Relaxed structures from a DFT study of HfCp(NMe2)3 adsorbed on bare NiAl(110)

They can include metastable forms and reference structures, such as a clean host or a free molecule. Learned potentials proposed many of the starting structures, and made any amorphous part.

A slab (Al32C11H23HfN3Ni32), relaxed in r2SCAN+rVV10 with the first 32 atoms held:
102
Lattice="11.4299 0 0 -5.7149 8.0822 0 0 0 30" pbc="T T F"
Al 1.429 0 5
Al 4.286 0 5
Al 7.144 0 5
Al 10.001 0 5
Ni 0 2.021 5
Ni 2.857 2.021 5
Ni 5.715 2.021 5
Ni 8.572 2.021 5
Al -1.429 4.041 5
Al 1.429 4.041 5
Al 4.286 4.041 5
Al 7.144 4.041 5
Ni -2.857 6.062 5
Ni 0 6.062 5
Ni 2.857 6.062 5
Ni 5.715 6.062 5
Ni 0 0 7.021
Ni 2.857 0 7.021
Ni 5.715 0 7.021
Ni 8.572 0 7.021
Al -1.429 2.021 7.021
Al 1.429 2.021 7.021
Al 4.286 2.021 7.021
Al 7.144 2.021 7.021
Ni -2.857 4.041 7.021
Ni 0 4.041 7.021
Ni 2.857 4.041 7.021
Ni 5.715 4.041 7.021
Al -4.286 6.062 7.021
Al -1.429 6.062 7.021
Al 1.429 6.062 7.021
Al 4.286 6.062 7.021
Al 9.996 0.004 9.038
Ni -0.001 2.026 9.002
Ni 2.856 2.02 9.005
Ni 5.717 2.019 9.003
Ni 8.572 2.024 9.01
Al -1.427 4.046 9.041
Al 1.439 4.048 9.047
Al 4.284 4.039 9.036
Al 7.136 4.048 9.041
Ni -2.86 6.063 9.003
Ni 0.016 6.062 9.016
Ni 2.881 6.062 9.029
Ni 5.677 6.063 9.037
Al -4.294 8.078 9.038
Al -1.426 8.08 9.04
Al 1.439 8.079 9.043
Ni 2.853 0.002 10.942
Ni 5.723 0.002 10.945
Ni -2.859 4.043 10.946
Ni 0.007 4.043 10.948
Ni 5.675 4.066 10.946
Ni 5.682 8.06 10.939
Ni 2.896 4.059 10.957
Ni 2.888 8.07 10.955
Al -1.43 2.026 11.122
Al 1.425 2.016 11.096
Al 4.29 2.018 11.11
Al 7.143 2.031 11.099
Al -4.282 6.062 11.081
Al -1.43 6.061 11.114
Al 1.447 6.066 11.132
Al 4.26 6.062 11.693
H 2.857 3.211 13.546
H -5.271 7.465 13.619
H 7.435 0.824 13.654
H -0.403 7.727 13.677
H 10.313 0.17 13.753
H 5.091 4.073 13.843
H 0.421 4.251 13.782
H 6.433 5.208 13.756
N 4.504 6.123 13.763
C 5.18 7.403 14.112
C 5.437 5.049 14.186
C 2.4 3.528 14.475
C 1.106 4.076 14.602
H -0.585 6.244 14.62
C -0.15 7.242 14.631
C 7.563 0.445 14.677
N 1.283 7.192 14.812
H 8.638 0.456 14.895
Hf 2.756 5.889 15.2
H 5.33 7.487 15.195
H 5.563 5.038 15.277
H 7.088 1.15 15.374
H -0.625 7.828 15.432
C 2.986 3.481 15.765
H 3.971 3.105 15.997
C 0.897 4.385 15.967
H 0.015 4.843 16.389
C 2.054 4.008 16.689
N 3.571 6.641 16.922
H 8.034 0.24 17.144
H 4.836 4.979 17.246
C 3.143 7.822 17.648
C 4.556 5.927 17.709
H 9.68 0.463 17.761
H 2.208 4.129 17.75
H 5.477 6.517 17.831
H 4.179 5.703 18.72
H 2.804 7.558 18.661

A slab (Al32C11H23HfN3Ni32), relaxed in r2SCAN+rVV10 with the first 32 atoms held:
102
Lattice="11.4299 0 0 -5.7149 8.0822 0 0 0 30" pbc="T T F"
Al 1.429 0 5
Al 4.286 0 5
Al 7.144 0 5
Al 10.001 0 5
Ni 0 2.021 5
Ni 2.857 2.021 5
Ni 5.715 2.021 5
Ni 8.572 2.021 5
Al -1.429 4.041 5
Al 1.429 4.041 5
Al 4.286 4.041 5
Al 7.144 4.041 5
Ni -2.857 6.062 5
Ni 0 6.062 5
Ni 2.857 6.062 5
Ni 5.715 6.062 5
Ni 0 0 7.021
Ni 2.857 0 7.021
Ni 5.715 0 7.021
Ni 8.572 0 7.021
Al -1.429 2.021 7.021
Al 1.429 2.021 7.021
Al 4.286 2.021 7.021
Al 7.144 2.021 7.021
Ni -2.857 4.041 7.021
Ni 0 4.041 7.021
Ni 2.857 4.041 7.021
Ni 5.715 4.041 7.021
Al -4.286 6.062 7.021
Al -1.429 6.062 7.021
Al 1.429 6.062 7.021
Al 4.286 6.062 7.021
Al 4.287 0.001 9.043
Al 10.001 0.005 9.043
Ni -0.001 2.025 9.006
Ni 2.859 2.019 9.001
Ni 5.715 2.021 9.005
Ni 8.573 2.023 9.009
Al -1.43 4.048 9.041
Al 4.287 4.04 9.031
Al 7.138 4.049 9.04
Al 1.436 4.051 9.041
Ni -2.86 6.067 9.01
Ni 0.003 6.065 9.008
Ni 2.889 6.065 9.03
Ni 5.683 6.066 9.034
Al -4.296 8.08 9.046
Al 1.437 8.081 9.043
Ni 5.718 0.009 10.948
Ni -2.859 4.048 10.947
Ni 0.001 4.047 10.945
Ni 2.899 4.073 10.941
Ni 5.679 4.072 10.939
Ni 2.857 0.012 10.951
Ni 2.889 8.072 10.959
Ni 5.681 8.075 10.964
Al -1.426 2.026 11.12
Al 1.433 2.034 11.085
Al 4.287 2.028 11.126
Al 7.139 2.036 11.096
Al -4.288 6.073 11.089
Al -1.427 6.068 11.138
Al 1.433 6.071 11.087
Al 4.296 6.103 11.688
H 7.466 0.115 13.572
H 1.91 0.192 13.608
H 5.306 4.001 13.565
H 3.002 4.21 13.608
H 1.09 2.497 13.812
H 6.389 5.356 13.825
N 4.316 5.88 13.766
H 8.963 2.3 13.924
H 2.187 5.747 13.904
C 5.421 4.946 14.112
C 3.075 5.163 14.151
C 7.894 0.441 14.511
C 1.503 0.051 14.619
C 8.68 1.6 14.698
H -4.4 7.058 14.741
N 0.288 0.831 14.82
C 0.578 2.244 14.751
H -0.331 2.841 14.791
H 5.43 4.735 15.188
H 3.068 4.932 15.224
Hf 4.451 7.683 15.153
H 2.278 0.324 15.348
H 1.242 2.549 15.574
C 2.05 7.88 15.768
H 1.497 6.971 15.957
C 9.044 1.666 16.063
H 9.667 2.419 16.522
C 8.471 0.559 16.728
N 5.077 6.714 16.842
H 3.231 5.73 17.136
H -4.492 7.669 17.083
C 4.208 5.845 17.609
C 6.304 6.94 17.581
H 4.639 4.839 17.717
H 6.877 6.008 17.698
H 8.578 0.322 17.775
H 4.04 6.236 18.625
H 6.09 7.314 18.594

A slab (Al32C11H23HfN3Ni32), relaxed in r2SCAN+rVV10 with the first 32 atoms held:
102
Lattice="11.4299 0 0 -5.7149 8.0822 0 0 0 30" pbc="T T F"
Al 1.429 0 5
Al 4.286 0 5
Al 7.144 0 5
Al 10.001 0 5
Ni 0 2.021 5
Ni 2.857 2.021 5
Ni 5.715 2.021 5
Ni 8.572 2.021 5
Al -1.429 4.041 5
Al 1.429 4.041 5
Al 4.286 4.041 5
Al 7.144 4.041 5
Ni -2.857 6.062 5
Ni 0 6.062 5
Ni 2.857 6.062 5
Ni 5.715 6.062 5
Ni 0 0 7.021
Ni 2.857 0 7.021
Ni 5.715 0 7.021
Ni 8.572 0 7.021
Al -1.429 2.021 7.021
Al 1.429 2.021 7.021
Al 4.286 2.021 7.021
Al 7.144 2.021 7.021
Ni -2.857 4.041 7.021
Ni 0 4.041 7.021
Ni 2.857 4.041 7.021
Ni 5.715 4.041 7.021
Al -4.286 6.062 7.021
Al -1.429 6.062 7.021
Al 1.429 6.062 7.021
Al 4.286 6.062 7.021
Al 4.288 -0.001 9.04
Al 10.005 0.004 9.042
Ni 0.003 2.024 9.008
Ni 2.857 2.018 9.002
Ni 5.719 2.02 9.011
Ni 8.567 2.023 9.008
Al -1.431 4.045 9.041
Al 1.436 4.047 9.038
Al 4.29 4.038 9.038
Al 7.136 4.046 9.038
Ni -2.863 6.065 9.011
Ni 0.002 6.062 9.003
Ni 2.892 6.064 9.033
Ni 5.683 6.064 9.025
Al -4.298 8.08 9.046
Al 1.436 8.08 9.042
Ni 2.857 0 10.945
Ni 5.719 -0.001 10.947
Ni 0.005 4.035 10.945
Ni 8.563 4.045 10.944
Ni 2.888 4.063 10.94
Ni 5.692 4.063 10.949
Ni 2.889 8.063 10.948
Ni 5.682 8.071 10.97
Al 1.437 2.021 11.104
Al 4.287 2.02 11.12
Al 7.142 2.021 11.128
Al 9.997 2.022 11.105
Al -1.425 6.059 11.127
Al 1.429 6.059 11.077
Al 7.125 6.069 11.078
Al 4.309 6.08 11.683
H 7.492 5.112 13.639
H 3.497 3.936 13.706
H 2.031 5.643 13.69
H 2.507 7.341 13.715
H 9.678 1.943 13.768
H 0.529 2.704 13.84
N 4.136 5.965 13.764
H -3.113 7.66 13.778
H 5.239 4.143 13.858
C 2.747 6.356 14.121
C 4.277 4.547 14.178
C -3.917 5.729 14.528
H 1.781 1.701 14.58
C -3.457 7.062 14.613
C 0.768 2.08 14.712
N -0.185 0.999 14.846
C 9.886 1.514 14.758
H 9.141 0.727 14.929
H 2.602 6.359 15.208
Hf 5.51 7.101 15.18
H 4.168 4.436 15.266
H 9.707 2.3 15.505
H 0.746 2.738 15.594
C 7.129 5.315 15.829
C -3.565 7.473 15.963
H 6.742 4.34 16.09
H 2.397 0.366 16.353
C -4.075 6.39 16.717
N 4.407 7.003 16.905
H 9.814 0.986 17.197
H 4.726 4.931 17.183
C 9.602 0.033 17.676
C 4.248 5.782 17.669
H 3.185 5.527 17.802
H -4.285 6.397 17.776
H 2.798 8.036 17.815
H 10.052 0.058 18.68
H 4.686 5.877 18.675

A slab (Al32C11H23HfN3Ni32), relaxed in r2SCAN+rVV10 with the first 32 atoms held:
102
Lattice="11.4299 0 0 -5.7149 8.0822 0 0 0 30" pbc="T T F"
Al 1.429 0 5
Al 4.286 0 5
Al 7.144 0 5
Al 10.001 0 5
Ni 0 2.021 5
Ni 2.857 2.021 5
Ni 5.715 2.021 5
Ni 8.572 2.021 5
Al -1.429 4.041 5
Al 1.429 4.041 5
Al 4.286 4.041 5
Al 7.144 4.041 5
Ni -2.857 6.062 5
Ni 0 6.062 5
Ni 2.857 6.062 5
Ni 5.715 6.062 5
Ni 0 0 7.021
Ni 2.857 0 7.021
Ni 5.715 0 7.021
Ni 8.572 0 7.021
Al -1.429 2.021 7.021
Al 1.429 2.021 7.021
Al 4.286 2.021 7.021
Al 7.144 2.021 7.021
Ni -2.857 4.041 7.021
Ni 0 4.041 7.021
Ni 2.857 4.041 7.021
Ni 5.715 4.041 7.021
Al -4.286 6.062 7.021
Al -1.429 6.062 7.021
Al 1.429 6.062 7.021
Al 4.286 6.062 7.021
Al 1.431 0.004 9.03
Al 9.997 0.004 9.023
Ni -0.007 2.028 8.998
Ni 2.866 2.019 8.99
Ni 5.75 2.028 9.043
Ni 8.533 2.027 9.042
Al 1.436 4.042 9.025
Al 4.293 4.044 9.03
Ni -0.007 6.058 8.998
Ni 2.856 6.064 8.993
Ni 5.75 6.061 9.046
Al -1.424 8.081 9.032
Al 1.426 8.078 9.03
Al -1.45 4.042 9.055
Al 7.155 4.045 9.062
Ni -2.884 6.058 9.052
Ni 5.74 0.028 10.934
Ni 8.553 0.025 10.924
Ni 0.033 4.04 10.917
Ni 2.856 4.04 10.939
Ni 5.728 4.04 10.944
Ni -5.707 8.07 10.917
Ni -2.865 8.057 10.928
Ni 8.529 4.057 11.035
Al -1.427 2.023 11.06
Al 1.437 2.006 11.092
Al 4.271 2.024 11.062
Al -1.413 6.061 11.097
Al 1.433 6.072 11.111
Al 4.261 6.063 11.052
Al 7.128 6.034 11.523
Al 7.171 2.075 11.559
H 0.017 3.271 13.425
H 5.272 1.064 13.506
H 5.135 7.075 13.476
H 8.826 0.801 13.603
N 7.128 2.081 13.643
N 7.003 6.09 13.631
H -2.738 7.375 13.589
H 1.441 0.112 13.765
H 5.13 2.803 13.776
H 5.02 5.335 13.764
H 1.588 8.063 13.847
H 0.134 5.736 13.904
C 5.714 1.916 14.043
H -1.39 2.383 13.991
C 5.586 6.234 14.02
C 7.862 0.886 14.111
C -3.713 7.306 14.076
C -0.758 3.253 14.209
Hf 7.926 4.155 14.24
N -1.513 4.482 14.213
C -0.674 5.577 14.633
H -1.233 6.509 14.714
H 5.598 1.727 15.112
H 5.472 6.43 15.088
H 8.031 0.891 15.192
H -0.269 3.078 15.182
H -3.579 7.337 15.162
H -0.201 5.368 15.607
H 5.305 4.049 16.154
C 6.373 4.085 16.311
H 6.949 1.944 16.449
C 7.237 2.979 16.463
C 7.159 5.248 16.489
H 6.797 6.261 16.496
C 8.542 3.453 16.687
C -2.942 4.864 16.715
H -2.006 2.844 16.817
H -2.108 5.53 16.866

A slab (Al32C11H23HfN3Ni32), relaxed in r2SCAN+rVV10 with the first 32 atoms held:
102
Lattice="11.4299 0 0 -5.7149 8.0822 0 0 0 30" pbc="T T F"
Al 1.429 0 5
Al 4.286 0 5
Al 7.144 0 5
Al 10.001 0 5
Ni 0 2.021 5
Ni 2.857 2.021 5
Ni 5.715 2.021 5
Ni 8.572 2.021 5
Al -1.429 4.041 5
Al 1.429 4.041 5
Al 4.286 4.041 5
Al 7.144 4.041 5
Ni -2.857 6.062 5
Ni 0 6.062 5
Ni 2.857 6.062 5
Ni 5.715 6.062 5
Ni 0 0 7.021
Ni 2.857 0 7.021
Ni 5.715 0 7.021
Ni 8.572 0 7.021
Al -1.429 2.021 7.021
Al 1.429 2.021 7.021
Al 4.286 2.021 7.021
Al 7.144 2.021 7.021
Ni -2.857 4.041 7.021
Ni 0 4.041 7.021
Ni 2.857 4.041 7.021
Ni 5.715 4.041 7.021
Al -4.286 6.062 7.021
Al -1.429 6.062 7.021
Al 1.429 6.062 7.021
Al 4.286 6.062 7.021
Al 7.144 0.002 9.044
Ni 0.001 2.016 9
Ni 2.858 2.018 9.005
Ni 5.716 2.021 9.01
Ni 8.57 2.023 9.007
Al -1.422 4.048 9.041
Al 1.43 4.038 9.031
Al 4.281 4.047 9.039
Al 7.142 4.046 9.041
Ni -2.856 6.064 9.008
Ni 0.031 6.063 9.03
Ni 2.825 6.063 9.034
Ni 5.712 6.065 9.01
Al -4.285 8.081 9.043
Al -1.421 8.079 9.044
Al 4.276 8.078 9.046
Ni 2.861 0.006 10.948
Ni -2.858 4.043 10.945
Ni 5.713 4.045 10.948
Ni 0.04 4.068 10.938
Ni 2.824 4.067 10.938
Ni -0.001 0.008 10.95
Ni 0.031 8.068 10.96
Ni 2.822 8.071 10.965
Al -1.425 2.031 11.084
Al 1.429 2.025 11.125
Al 4.282 2.031 11.097
Al 7.146 2.023 11.122
Al -4.285 6.065 11.138
Al -1.425 6.066 11.085
Al 4.284 6.07 11.089
Al 1.438 6.097 11.684
H 2.475 3.992 13.536
H 4.595 0.058 13.582
H 10.484 0.205 13.609
H 0.164 4.171 13.585
H 9.634 2.5 13.825
H 3.537 5.359 13.828
N 1.457 5.855 13.761
H -0.67 5.696 13.892
H 6.064 2.257 13.951
C 2.572 4.93 14.1
C 0.223 5.12 14.136
C 5.022 0.38 14.523
C 10.076 0.055 14.618
C 5.793 1.546 14.72
H 4.19 7.059 14.739
N 8.85 0.816 14.821
C 9.123 2.233 14.761
H 8.207 2.818 14.806
H 2.576 4.701 15.171
H 0.216 4.88 15.207
Hf 1.597 7.65 15.156
H 10.846 0.34 15.349
H -1.645 2.539 15.587
C -0.809 7.803 15.774
H -1.349 6.885 15.955
C 6.162 1.603 16.085
H 6.777 2.359 16.55
C 5.605 0.48 16.739
N 2.251 6.68 16.833
H 0.427 5.652 17.118
H 4.088 7.678 17.087
C 1.404 5.779 17.587
C 3.473 6.925 17.574
H 1.856 4.779 17.675
H 4.07 6.007 17.677
H 5.719 0.234 17.784
H 1.233 6.148 18.611
H 3.25 7.281 18.592

A slab (Al32C11H23HfN3Ni32), relaxed in rev-vdW-DF2 with the first 32 atoms held:
102
Lattice="11.5225 0 0 -5.7612 8.1476 0 0 0 30.243" pbc="T T F"
Al 1.441 0 5.041
Al 4.321 0 5.041
Al 7.202 0 5.041
Al 10.082 0 5.041
Ni 0 2.037 5.041
Ni 2.88 2.037 5.041
Ni 5.761 2.037 5.041
Ni 8.641 2.037 5.041
Al -1.441 4.074 5.041
Al 1.441 4.074 5.041
Al 4.321 4.074 5.041
Al 7.202 4.074 5.041
Ni -2.88 6.111 5.041
Ni 0 6.111 5.041
Ni 2.88 6.111 5.041
Ni 5.761 6.111 5.041
Ni 0 0 7.078
Ni 2.88 0 7.078
Ni 5.761 0 7.078
Ni 8.641 0 7.078
Al -1.441 2.037 7.078
Al 1.441 2.037 7.078
Al 4.321 2.037 7.078
Al 7.202 2.037 7.078
Ni -2.88 4.074 7.078
Ni 0 4.074 7.078
Ni 2.88 4.074 7.078
Ni 5.761 4.074 7.078
Al -4.321 6.111 7.078
Al -1.441 6.111 7.078
Al 1.441 6.111 7.078
Al 4.321 6.111 7.078
Ni -0.002 2.04 9.073
Ni 2.881 2.038 9.075
Ni 5.762 2.037 9.074
Ni 8.641 2.039 9.08
Al -1.44 4.077 9.117
Al 1.45 4.079 9.124
Al 4.318 4.08 9.114
Al 7.193 4.079 9.121
Ni -2.884 6.112 9.074
Ni 0.017 6.11 9.086
Ni 2.894 6.111 9.09
Ni 5.733 6.112 9.095
Al -4.328 8.144 9.113
Al -1.438 8.145 9.115
Al 1.449 8.145 9.118
Al 4.315 8.143 9.117
Ni 2.877 0.001 11.036
Ni 5.77 0.002 11.035
Ni -2.882 4.077 11.041
Ni 0.006 4.072 11.042
Ni 5.712 4.103 11.043
Ni 2.908 8.135 11.048
Ni 5.728 8.123 11.031
Ni 2.922 4.095 11.054
Al -1.443 2.041 11.224
Al 1.437 2.03 11.194
Al 4.326 2.033 11.209
Al 7.2 2.051 11.201
Al -1.441 6.109 11.209
Al 1.459 6.113 11.239
Al 7.196 6.112 11.183
Al 4.281 6.116 11.81
H 7.051 0.601 13.701
H 3.091 3.158 13.662
H 6.004 7.727 13.706
H -0.682 7.348 13.807
H 10.124 0.2 13.913
H 0.552 3.96 13.882
H 5.289 4.218 13.949
H 6.519 5.492 13.858
N 4.5 6.21 13.905
C 5.051 7.557 14.242
C 5.542 5.227 14.303
C 2.6 3.441 14.592
C 7.263 0.242 14.727
C 1.252 3.861 14.712
H -0.658 5.826 14.733
C -0.338 6.874 14.747
H 8.344 0.384 14.907
N 1.102 6.992 14.882
Hf 2.714 5.844 15.29
H 5.234 7.653 15.327
H 6.723 0.893 15.444
H 5.691 5.213 15.4
H -0.855 7.394 15.58
C 3.188 3.474 15.888
H 4.212 3.198 16.128
C 1.009 4.167 16.078
H 0.078 4.539 16.498
C 2.202 3.919 16.807
N 3.411 6.718 17.015
H 7.675 0.051 17.237
H 4.926 5.259 17.311
C 4.483 6.136 17.805
C 2.788 7.799 17.762
H 9.26 0.485 17.935
H 2.34 4.064 17.876
H 5.3 6.865 17.974
H 4.123 5.81 18.804
H 2.452 7.449 18.76

A slab (Al32C11H23HfN3Ni32), relaxed in vdW-DF2 with the first 32 atoms held:
102
Lattice="11.7522 0 0 -5.8761 8.3101 0 0 0 30.846" pbc="T T F"
Al 1.469 0 5.141
Al 4.407 0 5.141
Al 7.346 0 5.141
Al 10.283 0 5.141
Ni 0 2.078 5.141
Ni 2.938 2.078 5.141
Ni 5.876 2.078 5.141
Ni 8.814 2.078 5.141
Al -1.469 4.155 5.141
Al 1.469 4.155 5.141
Al 4.407 4.155 5.141
Al 7.346 4.155 5.141
Ni -2.938 6.233 5.141
Ni 0 6.233 5.141
Ni 2.938 6.233 5.141
Ni 5.876 6.233 5.141
Ni 0 0 7.219
Ni 2.938 0 7.219
Ni 5.876 0 7.219
Ni 8.814 0 7.219
Al -1.469 2.078 7.219
Al 1.469 2.078 7.219
Al 4.407 2.078 7.219
Al 7.346 2.078 7.219
Ni -2.938 4.155 7.219
Ni 0 4.155 7.219
Ni 2.938 4.155 7.219
Ni 5.876 4.155 7.219
Al -4.407 6.233 7.219
Al -1.469 6.233 7.219
Al 1.469 6.233 7.219
Al 4.407 6.233 7.219
Ni -0.003 2.079 9.247
Ni 5.876 2.08 9.249
Ni -2.94 6.234 9.248
Ni 2.935 6.231 9.221
Ni 5.869 6.235 9.228
Al 7.361 0 9.324
Ni 2.938 2.081 9.25
Ni 8.816 2.077 9.256
Al -1.468 4.16 9.313
Al 1.483 4.158 9.327
Al 4.404 4.171 9.31
Al 7.334 4.158 9.32
Ni 0.013 6.233 9.258
Al -4.418 8.309 9.318
Al -1.468 8.308 9.312
Al 4.399 8.296 9.311
Ni 2.933 0.005 11.28
Ni 5.884 0.004 11.279
Ni 0.007 4.155 11.284
Ni 3.001 4.191 11.312
Ni 5.812 4.199 11.294
Ni 8.81 4.155 11.284
Ni 2.997 8.279 11.316
Ni 5.814 8.268 11.286
Al 1.462 2.07 11.425
Al 4.408 2.077 11.45
Al 7.343 2.088 11.428
Al 1.506 6.238 11.44
Al 7.328 6.234 11.403
Al -1.467 2.082 11.463
Al -1.471 6.233 11.451
Al 4.365 6.232 12.208
H 2.802 3.37 14.092
H 6.333 7.586 14.148
H 7.756 1.043 14.239
H 6.536 5.252 14.229
H -0.227 8.106 14.174
H 0.397 4.514 14.294
H 10.676 0.103 14.383
H 5.154 4.177 14.424
N 4.639 6.267 14.367
C 5.572 5.135 14.733
C 5.385 7.547 14.693
C 2.346 3.709 15.009
C 1.065 4.314 15.119
C -0.003 7.653 15.147
H -0.446 6.659 15.163
C 7.893 0.653 15.254
N 1.453 7.595 15.373
H 8.963 0.672 15.475
H 5.772 5.114 15.812
Hf 2.82 6.125 15.797
H 5.596 7.616 15.765
H -0.489 8.265 15.923
H 7.397 1.338 15.958
C 2.905 3.617 16.319
C 0.836 4.61 16.494
H 3.864 3.187 16.568
H -0.043 5.08 16.907
C 1.969 4.17 17.238
N 3.691 6.839 17.549
H 8.407 0.29 17.804
H 4.928 5.123 17.815
H 2.096 4.251 18.306
C 4.67 6.054 18.322
C 3.319 8.046 18.308
H 10.06 0.404 18.438
H 5.602 6.619 18.469
H 4.279 5.797 19.319
H 2.957 7.78 19.312
